Relaxed point defects in KLaSiO4 (Pnma)

Each is one defect in a periodic cell, named by the atoms that it adds and removes. Nearby atoms may have rearranged, and its site needn't be the most stable one. Unless it was free, the lattice is the bulk crystal's, which may come from another functional.

O in place of one K atom (K15La16O65Si16, charge -2, atomic moments summing to 0.8 μB), loosely relaxed in r2SCAN:
112
Lattice="0 -6.8995 -11.0107 0 6.8995 -11.0107 11.8872 -6.8995 0" pbc="T T T"
La 9.435 -5.258 -19.522
K 5.989 -3.4 -19.231
La 2.536 -1.704 -19.205
O 0.273 -1.787 -18.573
O 9.816 -7.375 -18.256
O 7.566 -5.185 -17.891
O 3.872 -3.024 -17.516
O 3.859 -0.465 -17.444
O 6.202 -1.721 -17.125
K 11.881 -3.659 -16.723
Si 4.616 -1.758 -16.744
La 8.504 -1.773 -16.615
K 0.094 -0.036 -16.555
La 3.411 -5.173 -16.465
Si 7.295 -5.194 -16.299
O 5.698 -5.202 -15.925
O 8.033 -6.478 -15.543
O 8.017 -3.915 -15.533
O 10.385 -2.093 -15.26
O 10.37 -8.569 -15.087
O 4.376 -1.813 -15.144
O 2.054 -3.879 -14.841
O 2.155 0.413 -14.683
O 2.109 2.989 -14.748
O 11.67 -5.244 -14.502
Si 1.345 -5.153 -14.033
Si 1.339 1.706 -14.03
La 9.404 -5.209 -13.853
K 5.925 -6.905 -13.806
K 6.053 -0.137 -13.832
K 6.007 -3.482 -13.725
Si 10.546 -1.915 -13.654
La 2.532 -1.791 -13.646
Si 10.574 -8.627 -13.479
O 0.219 5.205 -13.261
O 9.543 -0.703 -13.185
O 0.261 -1.792 -13.052
O 9.749 -9.878 -12.784
O 9.925 -3.163 -12.767
O 9.84 -7.33 -12.749
O 1.699 -5.048 -12.466
O 7.524 -5.252 -12.379
O 1.505 1.756 -12.418
O 7.32 1.678 -12.329
O 3.866 -7.326 -12.026
O 3.922 -2.998 -11.985
O 3.917 -0.437 -12.014
O 3.807 3.916 -11.977
O 6.184 -8.629 -11.711
O 6.269 -1.72 -11.64
Si 4.611 -8.607 -11.28
Si 4.686 -1.71 -11.265
La 8.463 -8.616 -11.077
La 8.635 -1.515 -11.102
K 11.724 -10.716 -11.019
K 0.01 -0.015 -11.004
O 9.855 0.988 -10.981
La 3.384 1.717 -10.968
K 0.135 3.705 -10.974
La 3.419 -5.192 -10.936
Si 7.305 -5.157 -10.775
Si 7.135 1.762 -10.721
O 5.722 -5.137 -10.362
O 5.564 1.833 -10.277
O 7.932 -10.755 -10.052
O 8.094 -3.876 -10.093
O 8.032 -6.449 -10.01
O 7.785 0.449 -9.946
O 10.361 -8.657 -9.655
O 4.408 -8.569 -9.671
O 4.399 -1.686 -9.665
O 10.292 -1.843 -9.528
O 2.172 -6.459 -9.203
O 2.128 -3.898 -9.224
O 2.092 0.432 -9.238
O 2.142 2.999 -9.198
O 11.661 -5.136 -8.956
O 11.726 -12.04 -8.594
Si 1.339 1.721 -8.511
Si 1.44 -5.193 -8.444
La 9.39 -5.129 -8.373
K 6.052 -3.342 -8.318
K 5.943 -6.822 -8.201
La 2.523 -1.747 -8.204
K 5.857 0.086 -8.179
Si 10.555 -8.64 -8.046
Si 10.572 -1.769 -7.948
O 0.246 -1.738 -7.61
O 9.752 -9.911 -7.355
O 9.805 -7.339 -7.336
O 9.815 -3.037 -7.183
O 1.811 -5.218 -6.863
O 1.528 1.681 -6.9
O 7.585 -5.098 -6.828
O 3.908 -3.04 -6.515
O 3.812 -0.477 -6.467
O 6.198 -1.703 -6.12
Si 4.609 -1.748 -5.756
K 11.812 -3.523 -5.458
La 8.49 -1.746 -5.528
K 11.839 -6.971 -5.432
La 3.53 -5.177 -5.353
Si 7.399 -5.17 -5.214
O 5.81 -5.219 -4.815
O 8.179 -6.466 -4.552
O 8.111 -3.897 -4.433
O 4.349 -1.773 -4.157
O 2.108 0.462 -3.747
O 11.637 -5.194 -3.336
K 5.945 -3.456 -2.759
La 2.48 -1.706 -2.676
La 9.39 -5.264 -2.556

O in place of one La atom (K16La15O65Si16, charge +1, atomic moments summing to 1.7 μB), loosely relaxed in r2SCAN:
112
Lattice="0 -6.8995 -11.0107 0 6.8995 -11.0107 11.8872 -6.8995 0" pbc="T T T"
O 4.33 -1.903 -20.653
La 9.345 -5.191 -19.341
K 5.967 -3.481 -19.267
La 2.518 -1.799 -19.193
O 0.229 -1.771 -18.605
O 9.778 -7.367 -18.314
O 7.503 -5.224 -17.871
O 1.464 1.76 -17.831
O 3.872 -2.997 -17.5
O 3.823 -0.432 -17.516
O 6.189 -1.68 -17.226
Si 4.621 -1.689 -16.791
La 8.438 -1.72 -16.567
K 11.829 -6.901 -16.535
La 3.468 -5.167 -16.522
K 11.866 -3.407 -16.461
Si 7.273 -5.207 -16.267
O 5.691 -5.2 -15.879
O 8.033 -6.48 -15.53
O 8.019 -3.911 -15.545
O 4.4 -1.677 -15.185
O 10.308 -8.671 -15.121
O 10.301 -1.684 -15.084
O 2.134 -3.765 -14.86
O 2.053 0.488 -14.843
O 2.114 3.02 -14.748
O 11.636 -5.144 -14.417
Si 1.558 -5.01 -13.989
Si 1.331 1.755 -14.042
La 9.378 -5.181 -13.882
K 5.823 -3.536 -13.769
La 2.437 -1.567 -13.831
K 5.947 -0.026 -13.728
K 5.749 -6.777 -13.62
Si 10.523 -8.633 -13.516
Si 10.566 -1.721 -13.487
O 0.221 -1.716 -13.126
O 0.267 5.176 -13.128
O 9.774 -9.916 -12.769
O 9.758 -7.35 -12.802
O 9.795 -3.003 -12.768
O 9.827 -0.433 -12.734
O 7.547 -5.175 -12.397
O 1.597 1.649 -12.448
O 2.002 -4.718 -12.338
O 3.402 -4.478 -12.053
O 3.562 -2.988 -12.1
O 3.729 -7.539 -11.991
O 3.815 -0.602 -12.004
O 3.919 3.738 -12.014
O 6.124 -1.925 -11.665
O 6.174 -8.62 -11.588
Si 4.568 -8.723 -11.248
Si 4.584 -1.817 -11.215
La 8.458 -8.663 -11.08
K 0.287 -6.795 -11.131
La 8.487 -1.702 -11.088
K 11.841 -6.895 -11.023
K 0.062 -3.415 -10.986
K 0.022 3.447 -11.021
La 3.417 1.683 -10.93
Si 7.402 -5.17 -10.811
Si 7.277 1.689 -10.762
O 5.798 -4.997 -10.391
O 5.694 1.644 -10.385
O 8.083 -6.449 -10.064
O 8.024 -10.826 -10.036
O 8.009 -3.881 -10.009
O 8.027 0.401 -10.036
O 10.307 -8.623 -9.575
O 4.336 -1.826 -9.641
O 10.34 -1.726 -9.642
O 2.06 0.392 -9.238
O 2.078 2.947 -9.245
O 2.026 -6.482 -9.065
O 2.022 -3.888 -9.113
O 11.615 -12.091 -8.911
O 11.61 -5.201 -8.902
Si 1.305 1.678 -8.51
K 5.795 -6.882 -8.39
Si 1.28 -5.171 -8.424
La 9.361 -5.219 -8.261
K 5.955 -0.063 -8.282
K 5.834 -3.543 -8.197
La 2.494 -1.722 -8.151
Si 10.544 -8.631 -7.971
Si 10.543 -1.748 -8.031
O 0.236 -1.73 -7.555
O 9.774 -9.917 -7.26
O 9.764 -3.03 -7.314
O 9.807 -7.345 -7.22
O 1.543 1.682 -6.904
O 7.486 -5.243 -6.831
O 3.821 -2.996 -6.454
O 3.859 -0.444 -6.498
O 6.186 -1.764 -6.197
Si 4.62 -1.722 -5.751
La 8.447 -1.741 -5.585
La 3.435 -5.159 -5.452
K 11.829 -3.509 -5.514
K 0.062 -0.026 -5.381
Si 7.285 -5.205 -5.219
O 5.708 -5.168 -4.803
O 8.05 -6.473 -4.468
O 8.095 -3.924 -4.533
O 4.423 -1.695 -4.15
O 2.282 0.578 -3.603
O 11.844 -5.128 -2.927
La 9.391 -5.188 -2.766
K 6.02 -3.395 -2.756
La 2.574 -1.745 -2.665
O 7.539 -5.214 -1.353

O in place of one La atom (K16La15O65Si16, charge -1), loosely relaxed in r2SCAN:
112
Lattice="0 -6.8995 -11.0107 0 6.8995 -11.0107 11.8872 -6.8995 0" pbc="T T T"
O 4.304 -2.056 -20.678
La 9.389 -5.198 -19.346
K 5.99 -3.482 -19.249
La 2.481 -1.746 -19.203
O 0.212 -1.82 -18.521
O 9.778 -7.366 -18.293
O 7.502 -5.242 -17.861
O 3.89 -3.009 -17.494
O 3.834 -0.434 -17.512
O 6.197 -1.678 -17.231
Si 4.627 -1.694 -16.798
La 8.425 -1.706 -16.578
K 11.828 -6.882 -16.549
La 3.495 -5.17 -16.534
K 11.841 -3.426 -16.468
Si 7.284 -5.212 -16.255
O 5.707 -5.188 -15.84
O 8.036 -3.904 -15.556
O 8.044 -6.485 -15.52
O 4.416 -1.677 -15.186
O 10.323 -8.687 -15.101
O 2.123 -3.767 -14.886
O 2.053 0.463 -14.845
O 2.11 2.999 -14.749
O 11.642 -5.157 -14.41
Si 1.557 -5.008 -14.003
Si 1.336 1.729 -14.043
La 9.358 -5.184 -13.865
K 5.908 -3.476 -13.774
La 2.449 -1.588 -13.84
K 5.911 0.027 -13.708
Si 10.534 -8.652 -13.495
Si 10.588 -1.687 -13.5
K 5.549 -6.532 -13.329
O 0.231 -1.739 -13.1
O 0.289 5.19 -13.141
O 9.775 -7.366 -12.785
O 9.821 -2.973 -12.797
O 9.772 -9.925 -12.75
O 9.855 -0.41 -12.731
O 7.641 -5.092 -12.387
O 1.995 -4.696 -12.359
O 1.596 1.62 -12.448
O 3.414 -4.489 -12.054
O 3.617 -3.004 -12.129
O 3.957 3.645 -12.082
O 3.813 -0.613 -12.023
O 3.609 -7.654 -11.94
O 6.147 -1.875 -11.67
O 6.13 -8.619 -11.605
Si 4.533 -8.817 -11.262
Si 4.602 -1.813 -11.223
La 8.426 -8.607 -11.06
K 0.398 -6.817 -11.091
La 8.523 -1.744 -11.06
K 11.833 -6.904 -11.005
K 11.88 -3.486 -11.028
K 0.065 -3.439 -10.939
La 3.415 1.665 -10.905
Si 7.325 -5.11 -10.789
Si 7.286 1.696 -10.76
O 5.777 -5.068 -10.475
O 5.706 1.63 -10.368
O 8.085 -6.431 -10.079
O 8.027 -10.813 -10.037
O 8.161 -3.869 -10.035
O 8.058 0.413 -10.05
O 4.342 -1.787 -9.657
O 10.303 -8.623 -9.564
O 10.399 -1.695 -9.619
O 2.039 2.93 -9.273
O 2.035 0.372 -9.243
O 1.982 -3.831 -9.091
O 2.034 -6.549 -8.993
O 11.619 -12.116 -8.891
O 11.588 -5.222 -8.883
K 5.636 -6.847 -8.582
Si 1.29 1.663 -8.516
Si 1.331 -5.183 -8.447
La 9.303 -5.209 -8.309
K 5.798 -3.591 -8.319
K 5.99 -0.095 -8.296
La 2.464 -1.811 -8.161
Si 10.53 -8.621 -7.957
Si 10.549 -1.751 -8.003
O 0.207 -1.686 -7.508
O 9.764 -9.914 -7.253
O 9.729 -3.021 -7.313
O 9.766 -7.346 -7.217
O 1.552 1.684 -6.911
O 7.451 -5.254 -6.83
O 1.488 -5.115 -6.812
O 3.901 -0.419 -6.517
O 3.831 -2.979 -6.42
O 6.208 -1.777 -6.214
Si 4.644 -1.694 -5.76
La 8.444 -1.731 -5.585
La 3.422 -5.168 -5.486
K 11.79 -3.558 -5.519
K 0.05 0.013 -5.414
Si 7.269 -5.205 -5.222
O 5.701 -5.148 -4.779
O 8.025 -6.473 -4.454
O 8.106 -3.934 -4.543
O 4.46 -1.62 -4.153
O 10.32 -8.532 -4.087
O 2.285 0.579 -3.605
O 11.843 -5.121 -2.956
La 9.381 -5.188 -2.756
K 6.063 -3.316 -2.801
La 2.591 -1.77 -2.704
O 7.528 -5.189 -1.357

O in place of one La atom (K16La15O65Si16, charge -2, atomic moments summing to 0.8 μB), loosely relaxed in r2SCAN:
112
Lattice="0 -6.8995 -11.0107 0 6.8995 -11.0107 11.8872 -6.8995 0" pbc="T T T"
K 0.348 -0.18 -21.873
O 4.362 -2.178 -20.676
La 9.444 -5.189 -19.385
K 5.98 -3.588 -19.167
La 2.557 -1.744 -19.215
O 0.252 -1.747 -18.631
O 9.816 -7.333 -18.268
O 7.578 -5.286 -17.878
O 1.528 1.712 -17.795
O 3.9 -0.456 -17.494
O 3.874 -3.035 -17.436
O 6.223 -1.761 -17.189
Si 4.647 -1.732 -16.762
La 8.473 -1.703 -16.588
La 3.564 -5.233 -16.461
K 11.86 -3.478 -16.512
K 0.033 -0.046 -16.493
Si 7.355 -5.219 -16.273
O 5.78 -5.126 -15.866
O 8.155 -3.925 -15.599
O 8.123 -6.485 -15.538
O 4.442 -1.691 -15.157
O 10.383 -8.708 -15.099
O 2.054 -3.907 -14.792
O 2.078 2.968 -14.773
O 2.117 0.421 -14.715
O 11.643 -5.217 -14.401
Si 1.202 -5.193 -14.323
Si 1.339 1.701 -14.003
K 6.159 -3.264 -13.853
La 9.356 -5.232 -13.817
La 2.582 -1.729 -13.673
K 5.834 0.21 -13.697
Si 10.605 -8.688 -13.491
Si 10.601 -1.699 -13.531
O 0.288 -1.778 -13.054
O 0.284 5.142 -13.118
O 9.836 -9.964 -12.762
O 9.824 -7.398 -12.801
O 9.792 -2.972 -12.845
O 9.883 -0.401 -12.781
O 0.935 -5.153 -12.612
K 4.669 -5.558 -12.35
O 1.562 1.75 -12.4
O 7.587 -5.034 -12.347
O 3.963 -2.899 -12.177
O 4.1 3.649 -12.166
O 3.86 -0.372 -11.989
O 2.057 -5.043 -11.866
O 3.463 -7.74 -11.809
O 6.249 -1.612 -11.67
O 6.119 -8.461 -11.574
Si 4.558 -8.827 -11.259
Si 4.647 -1.687 -11.317
La 8.421 -8.607 -11.125
La 8.514 -1.699 -11.109
K 11.835 -6.88 -10.986
K 11.803 -3.52 -10.993
La 3.466 1.737 -10.913
K 0.128 -3.367 -10.798
Si 7.296 1.766 -10.759
Si 7.444 -5.117 -10.729
O 5.742 1.653 -10.297
O 5.946 -5.184 -10.22
O 8.317 -6.406 -10.116
O 8.139 0.494 -10.102
O 8.017 -10.746 -10.005
O 8.249 -3.84 -10.011
O 4.4 -1.692 -9.717
O 10.251 -8.665 -9.617
O 10.35 -1.651 -9.618
O 2.06 0.411 -9.269
O 2.024 2.977 -9.267
O 2.134 -6.555 -8.975
O 2.083 -3.843 -9.013
O 11.698 -12.131 -8.878
O 11.626 -5.219 -8.784
K 5.847 -7.013 -8.471
Si 1.347 1.685 -8.5
Si 1.41 -5.204 -8.425
La 9.353 -5.188 -8.254
K 5.789 -3.573 -8.297
K 6.097 -0.152 -8.337
La 2.56 -1.776 -8.241
Si 10.529 -8.663 -8.025
Si 10.564 -1.702 -8.017
O 0.229 -1.764 -7.68
O 9.78 -9.938 -7.275
O 9.788 -7.385 -7.265
O 9.774 -2.978 -7.306
O 1.679 1.685 -6.907
O 7.452 -5.299 -6.844
O 3.975 -0.403 -6.574
O 3.834 -2.972 -6.444
O 6.233 -1.798 -6.157
Si 4.647 -1.694 -5.776
K 0.087 -0.11 -5.654
K 0.022 3.447 -5.665
La 8.492 -1.724 -5.561
La 3.427 -5.181 -5.441
Si 7.26 -5.2 -5.239
O 5.7 -5.068 -4.802
O 8.127 -3.939 -4.592
O 7.961 -6.489 -4.455
O 4.361 -1.593 -4.192
O 10.362 -8.552 -4.124
O 11.557 -5.22 -3.768
O 2.08 0.423 -3.728
K 6.153 -3.059 -2.887
La 9.35 -5.187 -2.819
La 2.582 -1.826 -2.686
O 7.493 -5.051 -1.358

O in place of one Si atom (K16La16O65Si15, charge +2), loosely relaxed in r2SCAN:
112
Lattice="0 -6.8995 -11.0107 0 6.8995 -11.0107 11.8872 -6.8995 0" pbc="T T T"
K 0.12 -0.052 -21.981
La 9.3 -5.154 -19.283
K 5.957 -3.341 -19.321
La 2.398 -1.982 -18.969
O 0.206 -1.683 -18.545
O 9.766 -7.302 -18.299
O 7.459 -5.122 -17.909
O 3.92 -3.045 -17.463
O 3.774 -0.49 -17.472
O 6.19 -1.653 -17.205
Si 4.632 -1.718 -16.748
La 8.454 -1.679 -16.579
K 11.795 -6.875 -16.48
K 11.817 -3.389 -16.462
La 3.441 -5.201 -16.391
Si 7.282 -5.149 -16.288
O 5.714 -5.2 -15.846
O 8.094 -6.422 -15.609
O 8.041 -3.865 -15.569
O 10.275 -8.63 -15.102
O 4.415 -1.727 -15.148
O 10.296 -1.641 -15.096
O 2.089 0.444 -14.826
O 2.101 2.993 -14.825
O 2.094 -3.903 -14.733
O 11.644 -5.159 -14.423
Si 1.345 1.72 -14.067
Si 1.323 -5.183 -14.008
K 6.09 -7.002 -13.847
La 9.366 -5.157 -13.837
K 5.993 -3.45 -13.75
La 2.51 -1.713 -13.737
K 5.97 -0.031 -13.726
Si 10.535 -8.619 -13.503
Si 10.534 -1.687 -13.494
O 0.239 -1.719 -13.132
O 0.234 5.171 -13.11
O 9.784 -7.333 -12.772
O 9.754 -2.974 -12.797
O 9.791 -9.899 -12.749
O 9.814 -0.41 -12.715
O 1.613 1.718 -12.47
O 1.582 -5.211 -12.406
O 7.53 -5.221 -12.375
O 7.511 1.713 -12.321
O 3.948 -7.251 -12.223
O 3.85 -3.028 -12.068
O 3.821 -0.471 -11.979
O 3.74 3.983 -11.931
O 6.163 -1.733 -11.572
O 6.137 -8.669 -11.469
Si 4.546 -8.51 -11.392
Si 4.567 -1.765 -11.264
La 3.518 -5.16 -11.063
K 0.039 -3.458 -11.051
K 11.855 -3.494 -11.058
La 8.469 -1.699 -11.054
La 8.495 -8.613 -11.049
K 0.013 0.004 -11.026
La 3.414 1.694 -10.977
Si 7.316 -5.18 -10.773
Si 7.265 1.736 -10.723
O 5.729 -5.145 -10.384
O 5.673 1.777 -10.347
O 8.093 -3.901 -10.059
O 8.048 -10.791 -9.995
O 8.04 -6.461 -10.005
O 7.998 0.456 -9.962
O 4.176 -8.235 -9.734
O 4.222 -1.867 -9.679
O 10.355 -8.652 -9.614
O 3.045 -7.239 -9.585
O 10.361 -1.686 -9.605
O 2.105 2.992 -9.3
O 2.115 -4.139 -9.177
O 2.128 0.435 -9.192
O 11.656 -5.185 -8.896
O 11.798 -11.986 -8.828
Si 1.348 1.727 -8.513
O 1.273 -5.243 -8.45
La 9.363 -5.167 -8.319
K 5.995 -3.389 -8.306
K 5.85 0.009 -8.276
K 5.884 -6.775 -8.213
La 2.48 -1.731 -8.12
Si 10.551 -8.63 -8.006
Si 10.521 -1.694 -7.998
O 0.24 -1.731 -7.578
O 9.781 -9.909 -7.279
O 9.784 -7.345 -7.296
O 9.758 -2.976 -7.287
O 1.417 -5.069 -7.059
O 1.614 1.87 -6.919
O 7.509 -5.128 -6.827
O 3.852 -3.048 -6.501
O 3.779 -0.489 -6.457
O 6.167 -1.702 -6.184
Si 4.598 -1.759 -5.758
La 8.433 -1.738 -5.572
K 11.854 -6.824 -5.534
La 3.48 -5.2 -5.449
K 11.809 -3.463 -5.444
Si 7.269 -5.152 -5.226
O 5.675 -5.191 -4.834
O 8.032 -6.43 -4.501
O 7.983 -3.863 -4.47
O 4.385 -1.782 -4.155
O 2.054 0.432 -3.757
O 11.627 -5.162 -3.37
La 9.36 -5.166 -2.791
La 2.466 -1.724 -2.764
K 5.91 -3.499 -2.682

O in place of one Si atom (K16La16O65Si15, charge -2), loosely relaxed in r2SCAN:
112
Lattice="0 -6.8995 -11.0107 0 6.8995 -11.0107 11.8872 -6.8995 0" pbc="T T T"
K -0.001 0.059 -21.828
O 4.516 -1.851 -20.718
O 11.589 -5.155 -19.346
La 2.506 -1.57 -19.317
La 9.315 -5.172 -19.246
K 5.925 -3.477 -19.24
O 0.199 -1.716 -18.593
O 9.693 -7.395 -18.279
O 7.486 -5.181 -17.828
O 1.498 1.595 -17.78
O 3.886 -3.035 -17.478
O 3.882 -0.444 -17.503
O 6.206 -1.729 -17.147
Si 4.61 -1.739 -16.769
La 8.46 -1.713 -16.557
K 11.815 -6.935 -16.501
La 3.42 -5.19 -16.481
K 0.055 -3.41 -16.536
Si 7.275 -5.183 -16.22
O 5.702 -5.175 -15.82
O 8.045 -6.468 -15.512
O 8.066 -3.907 -15.517
O 4.37 -1.709 -15.165
O 10.294 -8.658 -15.097
O 10.343 -1.686 -15.096
O 2.092 -3.912 -14.755
O 2.084 0.421 -14.745
O 2.105 2.991 -14.73
O 11.639 -5.171 -14.421
Si 1.3 -5.193 -14.052
Si 1.338 1.71 -14.013
K 5.917 -6.886 -13.755
La 9.385 -5.184 -13.801
K 5.98 -3.438 -13.772
K 5.92 0.039 -13.787
La 2.545 -1.771 -13.639
Si 10.556 -8.658 -13.497
Si 10.577 -1.7 -13.491
O 0.243 -1.785 -13.099
O 0.258 5.191 -13.066
O 9.775 -9.931 -12.774
O 9.814 -7.361 -12.77
O 9.799 -2.991 -12.79
O 9.814 -0.421 -12.759
O 1.457 -5.211 -12.452
O 7.525 -5.183 -12.357
O 1.551 1.697 -12.407
O 3.926 -7.412 -12.077
O 4.006 -2.95 -12.118
O 3.889 -0.4 -12.014
O 3.892 3.835 -12.038
O 6.245 -8.681 -11.758
O 6.278 -1.642 -11.768
Si 4.662 -8.674 -11.311
Si 4.696 -1.685 -11.317
La 8.456 -8.632 -11.083
La 8.472 -1.717 -11.081
K 0.068 -0.1 -10.975
K 0.017 3.458 -11.007
K 11.788 -10.476 -10.903
La 3.282 -5.138 -10.856
La 3.437 1.728 -10.926
Si 7.258 -5.179 -10.754
Si 7.307 1.722 -10.748
O 5.693 -5.179 -10.346
O 5.732 1.716 -10.341
O 8.066 -10.799 -10.008
O 8.036 -6.461 -10.033
O 8.038 -3.896 -10.036
O 8.08 0.447 -10.017
O 2.231 -3.332 -9.898
O 4.564 -1.642 -9.71
O 10.269 -8.617 -9.588
O 2.305 -6.796 -9.637
O 10.29 -1.768 -9.582
O 2.107 0.463 -9.253
O 2.072 3.025 -9.275
O 11.635 -5.189 -8.924
Si 1.34 1.741 -8.533
La 2.486 -1.851 -8.375
K 5.922 -6.922 -8.292
La 9.367 -5.177 -8.346
K 5.919 -3.465 -8.279
K 5.937 0.003 -8.234
Si 10.512 -8.598 -7.988
O 1.012 -4.642 -7.967
Si 10.519 -1.754 -7.98
O 0.194 -1.676 -7.602
O 9.739 -7.316 -7.263
O 9.725 -9.865 -7.248
O 9.774 -3.046 -7.244
O 7.505 -5.183 -6.861
O 1.562 1.751 -6.928
O 3.818 -3.038 -6.517
O 3.872 -0.436 -6.494
O 6.173 -1.775 -6.161
Si 4.574 -1.748 -5.788
K 0.024 -3.435 -5.554
La 8.431 -1.756 -5.561
K 0.029 0.002 -5.562
La 3.422 -5.205 -5.438
Si 7.271 -5.182 -5.262
O 5.69 -5.174 -4.866
O 8.025 -6.456 -4.515
O 8.03 -3.907 -4.522
O 4.352 -1.762 -4.18
O 2.071 0.428 -3.771
O 11.616 -5.172 -3.506
La 9.382 -5.183 -2.833
K 5.935 -3.472 -2.789
La 2.536 -1.711 -2.658
O 7.54 -5.172 -1.341

O in place of one Si atom (K16La16O65Si15, charge -4), loosely relaxed in r2SCAN:
112
Lattice="0 -6.8995 -11.0107 0 6.8995 -11.0107 11.8872 -6.8995 0" pbc="T T T"
O 4.51 -1.999 -20.696
O 11.061 -5.319 -20.241
La 9.22 -5.192 -19.395
La 2.538 -1.822 -19.332
K 5.966 -3.537 -19.176
O 0.206 -1.88 -18.691
O 9.741 -7.485 -18.363
K 0.448 0.638 -18.25
O 7.362 -5.318 -17.728
O 3.893 -3.061 -17.476
O 3.762 -0.485 -17.45
O 6.154 -1.681 -17.14
Si 4.561 -1.742 -16.743
La 8.432 -1.745 -16.544
La 3.403 -5.157 -16.392
K 0.098 -3.18 -16.371
Si 7.2 -5.214 -16.134
O 5.645 -5.112 -15.674
O 8.045 -3.921 -15.506
O 7.947 -6.472 -15.348
O 4.351 -1.776 -15.136
O 10.351 -1.708 -15.122
O 10.255 -8.479 -15.044
O 2.142 0.399 -14.812
O 2.08 -3.933 -14.65
O 2.13 2.974 -14.72
O 11.665 -5.179 -14.483
Si 1.359 1.645 -14.072
Si 1.276 -5.218 -13.973
La 9.42 -5.243 -13.822
K 5.811 0.058 -13.768
K 6.028 -3.387 -13.735
La 2.522 -1.782 -13.588
Si 10.529 -8.587 -13.459
Si 10.557 -1.739 -13.513
K 5.737 -6.567 -13.427
O 0.217 -1.833 -13.112
O 0.239 5.104 -13.091
O 9.663 -9.852 -12.815
O 9.763 -3.022 -12.827
O 9.802 -0.457 -12.783
O 9.884 -7.304 -12.627
O 1.544 1.561 -12.454
O 1.472 -5.318 -12.384
O 7.609 -5.11 -12.265
O 3.998 -3.054 -12.105
O 3.915 3.77 -12.078
O 3.761 -7.481 -11.919
O 3.841 -0.508 -11.915
O 6.24 -1.673 -11.759
O 6.188 -8.612 -11.747
Si 4.615 -8.736 -11.291
Si 4.671 -1.81 -11.27
K 11.625 -10.568 -11.054
K 11.813 -3.657 -11.082
La 8.436 -1.771 -11.083
La 8.405 -8.593 -11.047
La 3.385 1.663 -10.945
K 0.027 6.725 -10.88
K 0.284 -0.445 -10.794
Si 7.186 1.709 -10.815
Si 7.203 -5.15 -10.69
La 3.105 -5.061 -10.541
O 5.615 -5.178 -10.396
O 5.628 1.683 -10.354
O 7.912 -10.783 -10.106
O 1.97 -3.086 -10.078
O 7.941 0.405 -10.135
O 7.94 -6.458 -9.96
O 7.941 -3.887 -9.909
O 4.592 -1.85 -9.66
O 10.237 -2.015 -9.601
O 10.196 -8.655 -9.523
O 2.172 -6.89 -9.385
O 1.995 2.923 -9.36
O 2.197 0.396 -9.114
O 11.641 -5.36 -8.908
Si 1.339 1.659 -8.499
K 5.697 -6.834 -8.283
La 9.356 -5.235 -8.326
La 2.538 -2.087 -8.263
K 5.893 -0.049 -8.276
K 5.898 -3.501 -8.057
O 3.444 -4.61 -7.994
Si 10.507 -1.902 -8.006
Si 10.509 -8.662 -7.932
O 0.193 -1.734 -7.552
O 2.136 -4.399 -7.309
O 9.744 -9.924 -7.173
O 9.738 -7.369 -7.211
O 9.788 -3.146 -7.181
O 1.541 1.855 -6.9
O 7.518 -5.294 -6.834
O 3.965 -0.27 -6.423
O 3.9 -2.823 -6.106
O 6.248 -1.622 -6.027
K 11.853 -6.799 -5.579
Si 4.67 -1.499 -5.592
La 3.516 -5.105 -5.514
K 0.071 -3.407 -5.474
La 8.506 -1.643 -5.542
Si 7.324 -5.204 -5.234
O 5.746 -5.144 -4.83
O 8.116 -3.917 -4.563
O 8.033 -6.482 -4.45
O 4.474 -1.356 -3.984
O 1.974 0.408 -3.763
O 11.585 -5.126 -3.411
K 6.019 -3.28 -2.88
La 9.341 -5.18 -2.785
La 2.539 -1.693 -2.644
O 7.4 -5.157 -1.411
